Relaxed crystal structures

HfSe3 (P21/m), relaxed in optB86b-vdW:
{"group": "P2_1/m", "cell": {"a": 5.387, "b": 3.715, "c": 9.435, "beta": 97.43}, "sites": [["Hf", "2e", 0.2145, 0.25, 0.3417], ["Se", "2e", 0.0516, 0.25, 0.8262], ["Se", "2e", 0.6061, 0.25, 0.8332], ["Se", "2e", 0.7372, 0.25, 0.4458]]}

PoSe3 (P21/m), relaxed in optB86b-vdW:
{"group": "P2_1/m", "cell": {"a": 7.355, "b": 4.016, "c": 7.689, "beta": 88.59}, "sites": [["Po", "2e", 0.2881, 0.25, 0.3551], ["Se", "2e", -0.0248, 0.25, 0.7991], ["Se", "2e", 0.6642, 0.25, 0.9191], ["Se", "2e", 0.6923, 0.25, 0.3806]]}

PoSe3 (P-3m1), relaxed in optB86b-vdW:
{"group": "P-3m1", "cell": {"a": 8.018, "c": 5.904}, "sites": [["Po", "3e", 0.5, 0, 0], ["Se", "1a", 0, 0, 0], ["Se", "2d", "1/3", "2/3", 0.7006], ["Se", "6i", 0.1562, 0.8438, 0.279]]}

PoSe2 (P-3m1), relaxed in optB86b-vdW:
{"group": "P-3m1", "cell": {"a": 4.079, "c": 5.998}, "sites": [["Po", "1a", 0, 0, 0], ["Se", "2d", "1/3", "2/3", 0.2852]]}

PoSe3 (Cmcm), relaxed in optB86b-vdW:
{"group": "Cmcm", "cell": {"a": 4.099, "b": 7.414, "c": 14.797}, "sites": [["Po", "4a", 0, 0, 0], ["Se", "8f", 0, 0.3712, 0.1271], ["Se", "4c", 0, 0.5922, 0.25]]}

TaSe3 (P21/m), relaxed in optB86b-vdW:
{"group": "P2_1/m", "cell": {"a": 10.534, "b": 3.491, "c": 9.886, "beta": 106.33}, "sites": [["Ta", "2e", 0.1715, 0.25, 0.9514], ["Ta", "2e", 0.693, 0.25, 0.625], ["Se", "2e", 0.8992, 0.25, 0.8796], ["Se", "2e", 0.6528, 0.25, 0.0798], ["Se", "2e", 0.886, 0.25, 0.2597], ["Se", "2e", 0.3686, 0.25, 0.2006], ["Se", "2e", 0.4157, 0.25, 0.5773], ["Se", "2e", 0.1368, 0.25, 0.4236]]}

PoSe3 (P2/m), relaxed in optB86b-vdW:
{"group": "P2/m", "cell": {"a": 13.874, "b": 4.01, "c": 5.895, "beta": 90.15}, "sites": [["Po", "1d", 0.5, 0, 0], ["Po", "2n", 0.2424, 0.5, -0.0143], ["Se", "1a", 0, 0, 0], ["Se", "2n", 0.0731, 0.5, 0.2642], ["Se", "2m", 0.3269, 0, 0.2831], ["Se", "2n", 0.5841, 0.5, 0.2962], ["Se", "2m", 0.8506, 0, 0.2959]]}
